Relaxed structures from a DFT study of CH3CH(CH3)NCH2 adsorbed on Si-terminated CoSi2(111)

They can include metastable forms and reference structures, such as a clean host or a free molecule. Learned potentials proposed many of the starting structures, and made any amorphous part.

A slab (C4Co36H9NSi72), relaxed in rev-vdW-DF2 with the first 54 atoms held:
122
Lattice="11.3475 0 0 -5.6737 9.8272 0 0 0 27.5" pbc="T T F"
Si 0 2.184 6
Si 3.783 2.184 6
Si 7.565 2.184 6
Si -1.891 5.46 6
Si 1.891 5.46 6
Si 5.674 5.46 6
Si -3.782 8.735 6
Si 0 8.735 6
Si 3.783 8.735 6
Co 1.891 1.092 6.772
Co 5.674 1.092 6.772
Co 9.456 1.092 6.772
Co 0 4.368 6.772
Co 3.783 4.368 6.772
Co 7.565 4.368 6.772
Co -1.891 7.643 6.772
Co 1.891 7.643 6.772
Co 5.674 7.643 6.772
Si 0 0 7.544
Si 3.783 0 7.544
Si 7.565 0 7.544
Si -1.891 3.276 7.544
Si 1.891 3.276 7.544
Si 5.674 3.276 7.544
Si -3.783 6.552 7.544
Si 0 6.552 7.544
Si 3.783 6.552 7.544
Si 1.891 1.092 9.088
Si 5.674 1.092 9.088
Si 9.456 1.092 9.088
Si 0 4.368 9.088
Si 3.783 4.368 9.088
Si 7.565 4.368 9.088
Si -1.891 7.643 9.088
Si 1.891 7.643 9.088
Si 5.674 7.643 9.088
Co 0 0 9.861
Co 3.783 0 9.861
Co 7.565 0 9.861
Co -1.891 3.276 9.861
Co 1.891 3.276 9.861
Co 5.674 3.276 9.861
Co -3.783 6.552 9.861
Co 0 6.552 9.861
Co 3.783 6.552 9.861
Si 0 2.184 10.633
Si 3.783 2.184 10.633
Si 7.565 2.184 10.633
Si -1.891 5.46 10.633
Si 1.891 5.46 10.633
Si 5.674 5.46 10.633
Si -3.782 8.735 10.633
Si 0 8.735 10.633
Si 3.783 8.735 10.633
Si -1.859 3.278 12.192
Si 1.919 3.262 12.188
Si 5.709 3.257 12.189
Si -3.751 6.538 12.186
Si 0.03 6.543 12.181
Si 3.816 6.534 12.192
Si -5.651 9.797 12.192
Si -1.862 9.801 12.196
Si 1.924 9.801 12.197
Co 0.023 2.16 12.925
Co 3.809 2.171 12.929
Co 7.602 2.169 12.93
Co 5.708 5.443 12.938
Co 1.92 5.451 12.939
Co -3.764 8.714 12.944
Co -1.865 5.468 12.96
Co 0.031 8.717 12.954
Co 3.807 8.705 12.953
Si 1.912 1.076 13.696
Si 5.702 1.082 13.698
Si 9.477 1.068 13.706
Si 0.02 4.353 13.668
Si 3.807 4.36 13.7
Si 7.596 4.357 13.706
Si 1.904 7.623 13.739
Si 5.697 7.618 13.733
Si -1.87 7.65 13.748
Si 0.016 2.149 15.233
Si 3.812 2.202 15.228
Si 7.609 2.182 15.243
Si 5.682 5.425 15.241
Si -3.795 8.72 15.244
Si 1.931 5.433 15.255
Si -1.856 5.5 15.266
Si 0.01 8.711 15.283
Si 3.798 8.672 15.275
Co 0.034 4.331 15.938
Co 9.475 1.043 16.009
Co 1.9 1.077 16.001
Co 5.728 1.103 15.996
Co 3.809 4.354 16.012
Co 7.611 4.37 16.007
Co 1.865 7.595 16.062
Co 5.733 7.591 16.059
Co -1.907 7.762 16.096
Si 3.822 0.13 16.602
Si -1.86 3.239 16.638
Si 1.901 3.258 16.675
Si 5.714 3.276 16.682
Si 3.794 6.543 16.718
Si 1.908 9.807 16.687
Si 5.679 9.809 16.685
Si -0.027 6.466 16.794
Si 7.601 6.472 16.803
N -2.482 7.176 17.965
C -1.242 6.451 18.355
H -3.799 8.694 18.512
H -1.447 5.401 18.625
C -3.075 8.047 19.039
H -1.341 9.403 19.056
H -0.775 6.949 19.215
H 6.699 6.622 19.548
C -2.061 8.941 19.751
C -3.837 7.18 20.042
H -2.599 9.758 20.255
H -3.163 6.458 20.529
H -1.491 8.395 20.517
H -4.284 7.811 20.825

A slab (C4Co36H9NSi72), relaxed in rev-vdW-DF2 with the first 54 atoms held:
122
Lattice="11.3475 0 0 -5.6737 9.8272 0 0 0 27.5" pbc="T T F"
Si 0 2.184 6
Si 3.783 2.184 6
Si 7.565 2.184 6
Si -1.891 5.46 6
Si 1.891 5.46 6
Si 5.674 5.46 6
Si -3.782 8.735 6
Si 0 8.735 6
Si 3.783 8.735 6
Co 1.891 1.092 6.772
Co 5.674 1.092 6.772
Co 9.456 1.092 6.772
Co 0 4.368 6.772
Co 3.783 4.368 6.772
Co 7.565 4.368 6.772
Co -1.891 7.643 6.772
Co 1.891 7.643 6.772
Co 5.674 7.643 6.772
Si 0 0 7.544
Si 3.783 0 7.544
Si 7.565 0 7.544
Si -1.891 3.276 7.544
Si 1.891 3.276 7.544
Si 5.674 3.276 7.544
Si -3.783 6.552 7.544
Si 0 6.552 7.544
Si 3.783 6.552 7.544
Si 1.891 1.092 9.088
Si 5.674 1.092 9.088
Si 9.456 1.092 9.088
Si 0 4.368 9.088
Si 3.783 4.368 9.088
Si 7.565 4.368 9.088
Si -1.891 7.643 9.088
Si 1.891 7.643 9.088
Si 5.674 7.643 9.088
Co 0 0 9.861
Co 3.783 0 9.861
Co 7.565 0 9.861
Co -1.891 3.276 9.861
Co 1.891 3.276 9.861
Co 5.674 3.276 9.861
Co -3.783 6.552 9.861
Co 0 6.552 9.861
Co 3.783 6.552 9.861
Si 0 2.184 10.633
Si 3.783 2.184 10.633
Si 7.565 2.184 10.633
Si -1.891 5.46 10.633
Si 1.891 5.46 10.633
Si 5.674 5.46 10.633
Si -3.782 8.735 10.633
Si 0 8.735 10.633
Si 3.783 8.735 10.633
Si 3.803 0.013 12.198
Si -1.868 3.262 12.187
Si 1.917 3.264 12.189
Si 5.692 3.262 12.187
Si 0.043 6.527 12.197
Si 3.806 6.534 12.184
Si 7.568 6.522 12.195
Si -5.644 9.81 12.185
Si 1.912 9.806 12.185
Co 0.023 2.171 12.926
Co 7.584 2.163 12.918
Co -1.864 5.448 12.925
Co -3.759 8.716 12.928
Co 0.015 8.724 12.924
Co 3.809 8.719 12.922
Co 3.802 2.208 12.982
Co 1.942 5.432 12.974
Co 5.663 5.431 12.979
Si 1.905 1.077 13.704
Si 5.689 1.084 13.711
Si 9.473 1.084 13.69
Si 0.022 4.356 13.707
Si 7.583 4.353 13.683
Si -1.873 7.632 13.704
Si 1.91 7.636 13.694
Si 5.688 7.632 13.71
Si 3.796 4.359 13.833
Si -0.001 2.163 15.23
Si 7.603 2.151 15.214
Si -1.878 5.442 15.238
Si -3.786 8.712 15.241
Si 0.011 8.734 15.235
Si 3.793 8.776 15.211
Si 3.79 2.199 15.302
Si 1.938 5.45 15.285
Si 5.657 5.453 15.289
Co 1.904 1.059 16.003
Co 5.679 1.089 16.015
Co 9.47 1.094 16.005
Co 7.571 4.347 15.965
Co 0.023 4.367 16.008
Co -1.887 7.638 16.009
Co 1.91 7.643 15.986
Co 5.664 7.628 16.02
Co 3.775 4.358 16.379
Si -0.006 6.566 16.648
Si 1.801 3.183 16.668
Si 5.759 3.217 16.666
Si -1.884 3.28 16.689
Si -3.772 6.538 16.666
Si -1.883 9.807 16.691
Si 1.897 9.823 16.688
Si 5.677 9.817 16.689
Si 3.773 6.717 16.779
N 3.609 5.421 18.073
C 4.717 4.56 18.245
H 5.681 5.09 18.277
H 1.574 5.602 18.49
H 4.596 3.821 19.044
C 2.498 5.455 19.077
H 2.339 3.272 19.268
H 2.73 7.601 19.38
C 2.356 4.178 19.895
C 2.71 6.674 19.974
H 1.399 4.216 20.432
H 3.657 6.59 20.529
H 3.158 4.076 20.642
H 1.887 6.75 20.699

A slab (C4Co36H9NSi72), relaxed in rev-vdW-DF2 with the first 54 atoms held:
122
Lattice="11.3475 0 0 -5.6737 9.8272 0 0 0 27.5" pbc="T T F"
Si 0 2.184 6
Si 3.783 2.184 6
Si 7.565 2.184 6
Si -1.891 5.46 6
Si 1.891 5.46 6
Si 5.674 5.46 6
Si -3.782 8.735 6
Si 0 8.735 6
Si 3.783 8.735 6
Co 1.891 1.092 6.772
Co 5.674 1.092 6.772
Co 9.456 1.092 6.772
Co 0 4.368 6.772
Co 3.783 4.368 6.772
Co 7.565 4.368 6.772
Co -1.891 7.643 6.772
Co 1.891 7.643 6.772
Co 5.674 7.643 6.772
Si 0 0 7.544
Si 3.783 0 7.544
Si 7.565 0 7.544
Si -1.891 3.276 7.544
Si 1.891 3.276 7.544
Si 5.674 3.276 7.544
Si -3.783 6.552 7.544
Si 0 6.552 7.544
Si 3.783 6.552 7.544
Si 1.891 1.092 9.088
Si 5.674 1.092 9.088
Si 9.456 1.092 9.088
Si 0 4.368 9.088
Si 3.783 4.368 9.088
Si 7.565 4.368 9.088
Si -1.891 7.643 9.088
Si 1.891 7.643 9.088
Si 5.674 7.643 9.088
Co 0 0 9.861
Co 3.783 0 9.861
Co 7.565 0 9.861
Co -1.891 3.276 9.861
Co 1.891 3.276 9.861
Co 5.674 3.276 9.861
Co -3.783 6.552 9.861
Co 0 6.552 9.861
Co 3.783 6.552 9.861
Si 0 2.184 10.633
Si 3.783 2.184 10.633
Si 7.565 2.184 10.633
Si -1.891 5.46 10.633
Si 1.891 5.46 10.633
Si 5.674 5.46 10.633
Si -3.782 8.735 10.633
Si 0 8.735 10.633
Si 3.783 8.735 10.633
Si -1.861 3.258 12.188
Si 1.919 3.258 12.187
Si 5.699 3.263 12.191
Si -3.758 6.536 12.192
Si 0.03 6.534 12.188
Si 3.816 6.538 12.194
Si -5.647 9.806 12.182
Si -1.87 9.802 12.194
Si 1.928 9.803 12.194
Co 0.028 2.168 12.944
Co 3.805 2.165 12.937
Co 7.59 2.17 12.93
Co -1.866 5.445 12.93
Co 1.918 5.444 12.931
Co 5.699 5.449 12.939
Co 0.027 8.716 12.942
Co -3.766 8.711 12.955
Co 3.816 8.714 12.961
Si 1.907 1.073 13.69
Si 5.695 1.077 13.698
Si 9.482 1.077 13.687
Si 0.021 4.357 13.698
Si 3.803 4.358 13.703
Si 7.585 4.359 13.707
Si -1.874 7.63 13.709
Si 1.916 7.628 13.713
Si 5.694 7.627 13.762
Si 3.81 2.175 15.245
Si 7.576 2.179 15.235
Si -1.857 5.438 15.23
Si 1.901 5.441 15.236
Si 0.018 2.192 15.26
Si 5.692 5.451 15.25
Si -3.788 8.719 15.273
Si 0.023 8.719 15.257
Si 3.828 8.713 15.29
Co 1.908 1.084 15.977
Co 5.697 1.087 16
Co 9.466 1.095 15.971
Co 0.018 4.37 16.007
Co 3.806 4.351 16.011
Co 7.58 4.354 16.017
Co -1.883 7.628 16.017
Co 1.912 7.63 16.023
Co 5.704 7.604 16.151
Si -3.725 6.505 16.641
Si 3.75 6.505 16.645
Si -1.86 9.826 16.637
Si -0.018 0.037 16.735
Si 7.572 0.002 16.665
Si -1.882 3.279 16.668
Si 1.908 3.283 16.674
Si 5.689 3.26 16.689
Si 0.012 6.547 16.701
C 5.955 7.921 18.212
N 5.81 9.347 18.379
H 6.929 7.57 18.636
H 5.175 7.363 18.767
H 0.144 2.194 18.995
H 2.329 0.924 19.407
H 9.943 1.453 19.483
C 0.323 0.142 19.69
C -0.334 1.517 19.723
H -3.376 9.066 19.989
C 1.806 0.219 20.073
H 5.481 9.31 20.417
H -0.221 1.968 20.719
H 1.917 0.568 21.11

A slab (C4Co36H9NSi72), relaxed in rev-vdW-DF2 with the first 54 atoms held:
122
Lattice="11.3475 0 0 -5.6737 9.8272 0 0 0 27.5" pbc="T T F"
Si 0 2.184 6
Si 3.783 2.184 6
Si 7.565 2.184 6
Si -1.891 5.46 6
Si 1.891 5.46 6
Si 5.674 5.46 6
Si -3.782 8.735 6
Si 0 8.735 6
Si 3.783 8.735 6
Co 1.891 1.092 6.772
Co 5.674 1.092 6.772
Co 9.456 1.092 6.772
Co 0 4.368 6.772
Co 3.783 4.368 6.772
Co 7.565 4.368 6.772
Co -1.891 7.643 6.772
Co 1.891 7.643 6.772
Co 5.674 7.643 6.772
Si 0 0 7.544
Si 3.783 0 7.544
Si 7.565 0 7.544
Si -1.891 3.276 7.544
Si 1.891 3.276 7.544
Si 5.674 3.276 7.544
Si -3.783 6.552 7.544
Si 0 6.552 7.544
Si 3.783 6.552 7.544
Si 1.891 1.092 9.088
Si 5.674 1.092 9.088
Si 9.456 1.092 9.088
Si 0 4.368 9.088
Si 3.783 4.368 9.088
Si 7.565 4.368 9.088
Si -1.891 7.643 9.088
Si 1.891 7.643 9.088
Si 5.674 7.643 9.088
Co 0 0 9.861
Co 3.783 0 9.861
Co 7.565 0 9.861
Co -1.891 3.276 9.861
Co 1.891 3.276 9.861
Co 5.674 3.276 9.861
Co -3.783 6.552 9.861
Co 0 6.552 9.861
Co 3.783 6.552 9.861
Si 0 2.184 10.633
Si 3.783 2.184 10.633
Si 7.565 2.184 10.633
Si -1.891 5.46 10.633
Si 1.891 5.46 10.633
Si 5.674 5.46 10.633
Si -3.782 8.735 10.633
Si 0 8.735 10.633
Si 3.783 8.735 10.633
Si -1.856 3.257 12.189
Si 1.924 3.257 12.193
Si 5.707 3.256 12.192
Si -3.748 6.533 12.194
Si 0.032 6.531 12.193
Si 3.815 6.532 12.194
Si -5.639 9.808 12.194
Si -1.859 9.809 12.183
Si 1.924 9.808 12.192
Co 0.028 2.169 12.933
Co 3.812 2.169 12.941
Co 7.6 2.17 12.929
Co -1.86 5.438 12.934
Co 1.921 5.442 12.944
Co 5.703 5.442 12.943
Co -3.752 8.718 12.947
Co 0.031 8.715 12.94
Co 3.812 8.717 12.942
Si 1.918 1.078 13.701
Si 5.697 1.076 13.688
Si 9.482 1.079 13.71
Si 0.025 4.353 13.717
Si 3.806 4.353 13.714
Si 7.591 4.353 13.712
Si -1.865 7.63 13.701
Si 1.915 7.628 13.714
Si 5.697 7.629 13.711
Si 0.025 2.173 15.247
Si 7.595 2.172 15.24
Si -1.863 5.442 15.247
Si 3.805 2.171 15.265
Si 1.913 5.443 15.263
Si 5.698 5.441 15.261
Si -3.757 8.722 15.274
Si 0.026 8.719 15.264
Si 3.804 8.721 15.259
Co 1.915 1.077 15.994
Co 5.698 1.08 15.973
Co 9.479 1.085 16.014
Co 7.593 4.35 16.018
Co 0.019 4.352 16.024
Co 3.804 4.355 16.021
Co -1.87 7.631 15.994
Co 1.913 7.629 16.021
Co 5.692 7.627 16.016
Si -1.874 3.264 16.7
Si 1.905 3.261 16.686
Si 5.696 3.259 16.673
Si -3.763 6.532 16.663
Si 0.01 6.54 16.684
Si 3.797 6.54 16.7
Si -5.664 9.822 16.665
Si -1.859 9.823 16.738
Si 1.906 9.825 16.671
H -3.668 8.773 18.482
N -1.881 9.811 18.634
H 5.559 1.009 18.839
C 4.721 0.524 19.348
C -3.038 9.14 19.309
H 1.543 1.181 19.499
H -1.956 7.266 19.504
C 1.828 0.321 20.122
C -2.563 7.941 20.125
H 4.672 0.498 20.44
H -3.439 7.382 20.485
H -4.765 9.664 20.482
H 2.388 0.68 20.998
H -1.974 8.251 21.001

A slab (C4Co36H9NSi72), relaxed in rev-vdW-DF2 with the first 54 atoms held:
122
Lattice="11.3475 0 0 -5.6737 9.8272 0 0 0 27.5" pbc="T T F"
Si 0 2.184 6
Si 3.783 2.184 6
Si 7.565 2.184 6
Si -1.891 5.46 6
Si 1.891 5.46 6
Si 5.674 5.46 6
Si -3.782 8.735 6
Si 0 8.735 6
Si 3.783 8.735 6
Co 1.891 1.092 6.772
Co 5.674 1.092 6.772
Co 9.456 1.092 6.772
Co 0 4.368 6.772
Co 3.783 4.368 6.772
Co 7.565 4.368 6.772
Co -1.891 7.643 6.772
Co 1.891 7.643 6.772
Co 5.674 7.643 6.772
Si 0 0 7.544
Si 3.783 0 7.544
Si 7.565 0 7.544
Si -1.891 3.276 7.544
Si 1.891 3.276 7.544
Si 5.674 3.276 7.544
Si -3.783 6.552 7.544
Si 0 6.552 7.544
Si 3.783 6.552 7.544
Si 1.891 1.092 9.088
Si 5.674 1.092 9.088
Si 9.456 1.092 9.088
Si 0 4.368 9.088
Si 3.783 4.368 9.088
Si 7.565 4.368 9.088
Si -1.891 7.643 9.088
Si 1.891 7.643 9.088
Si 5.674 7.643 9.088
Co 0 0 9.861
Co 3.783 0 9.861
Co 7.565 0 9.861
Co -1.891 3.276 9.861
Co 1.891 3.276 9.861
Co 5.674 3.276 9.861
Co -3.783 6.552 9.861
Co 0 6.552 9.861
Co 3.783 6.552 9.861
Si 0 2.184 10.633
Si 3.783 2.184 10.633
Si 7.565 2.184 10.633
Si -1.891 5.46 10.633
Si 1.891 5.46 10.633
Si 5.674 5.46 10.633
Si -3.782 8.735 10.633
Si 0 8.735 10.633
Si 3.783 8.735 10.633
Si -1.865 3.269 12.194
Si 1.922 3.258 12.187
Si 5.703 3.259 12.188
Si -3.75 6.537 12.192
Si 0.024 6.537 12.18
Si 3.813 6.534 12.187
Si -5.637 9.808 12.19
Si -1.862 9.805 12.192
Si 1.91 9.807 12.194
Co 0.028 2.169 12.934
Co 3.81 2.168 12.935
Co 7.589 2.17 12.943
Co 1.92 5.443 12.941
Co 5.701 5.443 12.935
Co -3.751 8.717 12.942
Co 3.812 8.72 12.931
Co -1.869 5.457 12.958
Co 0.015 8.716 12.96
Si 1.918 1.077 13.705
Si 5.693 1.078 13.715
Si 9.476 1.081 13.695
Si 0.021 4.361 13.679
Si 3.809 4.352 13.702
Si 7.587 4.357 13.715
Si 1.909 7.628 13.678
Si 5.701 7.628 13.706
Si -1.872 7.633 13.767
Si 0.023 2.156 15.239
Si 3.803 2.185 15.239
Si 5.681 5.441 15.237
Si 3.821 8.73 15.234
Si 7.581 2.174 15.259
Si 1.937 5.434 15.252
Si -1.869 5.469 15.276
Si -3.753 8.718 15.256
Si 0.001 8.712 15.281
Co 1.906 1.079 16.012
Co 5.687 1.077 16.029
Co 9.479 1.077 15.998
Co 0.024 4.341 15.959
Co 3.813 4.35 16.016
Co 7.585 4.366 16.029
Co 1.932 7.637 15.957
Co 5.693 7.637 16.016
Co -1.893 7.637 16.168
Si -1.874 3.25 16.648
Si 3.785 0.047 16.652
Si 1.912 3.257 16.679
Si 5.692 3.265 16.705
Si 0.071 6.526 16.66
Si 3.807 6.544 16.679
Si 7.524 6.526 16.652
Si -5.666 9.823 16.691
Si 1.921 9.821 16.653
C -1.583 7.358 18.243
N -0.311 6.679 18.322
H -2.396 6.763 18.715
H -1.57 8.337 18.762
H 1.283 5.782 19.246
C 0.349 6.282 19.565
H -0.733 4.399 19.72
H 1.334 8.205 19.82
C -0.498 5.274 20.345
C 0.717 7.508 20.405
H -1.444 5.727 20.68
H -0.186 8.04 20.743
H 0.044 4.931 21.238
H 1.281 7.203 21.298
